Relaxed structures: Fm-3m Pt(111) on Pm-3m TmAu(111)

3 cells of Pt(111) on 1 of TmAu(111), with [11-2] along [10-1]; the film is strained by +3.0% and +3.0% in the plane and −3.6% along its normal. The learned potential PET-MAD placed the film on the substrate, for up to three pairs of terminations. DFT then relaxed up to 6 Å on each side of the interface, with the rest of the substrate held and the rest of the film rigid, and the same atoms of each slab alone.

The interface (Au6Pt18Tm6), relaxed in r2SCAN+rVV10:
30
Lattice="4.9633 0 0 -2.4816 4.2983 0 0 0 38.4" pbc="T T F"
Au 0 2.871 7.338
Tm 2.482 1.437 7.962
Au 4.958 0.001 9.26
Tm -0.001 2.867 10.189
Au 2.483 1.436 10.98
Tm 0 0 12.302
Au -0.006 2.905 13.356
Tm 2.491 1.447 14.206
Au -2.455 4.272 15.327
Tm 0.021 2.887 16.428
Au 2.5 1.501 17.02
Tm 2.519 4.199 18.351
Pt 0.082 4.033 19.202
Pt 3.627 2.024 19.719
Pt 1.151 1.799 19.933
Pt 0.063 0.096 21.938
Pt 0.018 3.015 21.991
Pt 2.592 1.48 22.105
Pt 1.705 0.087 24.228
Pt -0.744 1.532 24.237
Pt 1.708 2.984 24.204
Pt 3.381 0.101 26.381
Pt 0.9 1.533 26.381
Pt -1.582 2.966 26.381
Pt 0.074 0.103 28.548
Pt 2.555 1.535 28.548
Pt 0.074 2.968 28.548
Pt 1.728 0.106 30.752
Pt -0.753 1.538 30.752
Pt 1.728 2.971 30.752

The strained slab of Fm-3m Pt(111) alone (Pt18), relaxed in r2SCAN+rVV10:
18
Lattice="4.9633 0 0 -2.4816 4.2983 0 0 0 24" pbc="T T F"
Pt 3.379 0.175 6.577
Pt 0.897 1.608 6.577
Pt -1.585 3.04 6.577
Pt 0.073 0.181 8.78
Pt 2.554 1.613 8.78
Pt 0.073 3.046 8.78
Pt 1.734 0.192 10.935
Pt -0.748 1.625 10.935
Pt 1.734 3.057 10.935
Pt 3.389 0.193 13.086
Pt 0.907 1.626 13.086
Pt -1.575 3.058 13.086
Pt 0.081 0.195 15.252
Pt 2.562 1.628 15.252
Pt 0.081 3.061 15.252
Pt 1.735 0.198 17.456
Pt -0.746 1.631 17.456
Pt 1.735 3.063 17.456

The interface (Au6Pt18Tm6), relaxed in r2SCAN+rVV10:
30
Lattice="4.9633 0 0 -2.4816 4.2983 0 0 0 38.4" pbc="T T F"
Tm 4.955 0.003 7.044
Au -0.007 2.869 8.082
Tm 2.477 1.433 9.097
Au 4.959 0 9.996
Tm 0.001 2.865 11.197
Au 2.482 1.433 12.312
Tm -2.478 4.294 13.228
Au 0.019 2.849 14.133
Tm 2.484 1.427 15.276
Au -2.465 4.288 16.166
Tm -0.016 2.853 17.901
Au 2.46 1.422 18.006
Pt 0.793 1.395 20.187
Pt 3.269 2.894 20.182
Pt 0.845 4.293 20.181
Pt 4.944 0.002 22.443
Pt 2.466 1.434 22.446
Pt -0.019 2.869 22.425
Pt 4.118 1.439 24.626
Pt 1.628 2.866 24.626
Pt -0.846 4.296 24.625
Pt 3.292 0.008 26.776
Pt 0.81 1.44 26.776
Pt 3.292 2.873 26.776
Pt 4.947 0.01 28.943
Pt 2.466 1.442 28.943
Pt -0.016 2.875 28.943
Pt 1.639 0.013 31.146
Pt 4.12 1.446 31.146
Pt 1.639 2.878 31.146
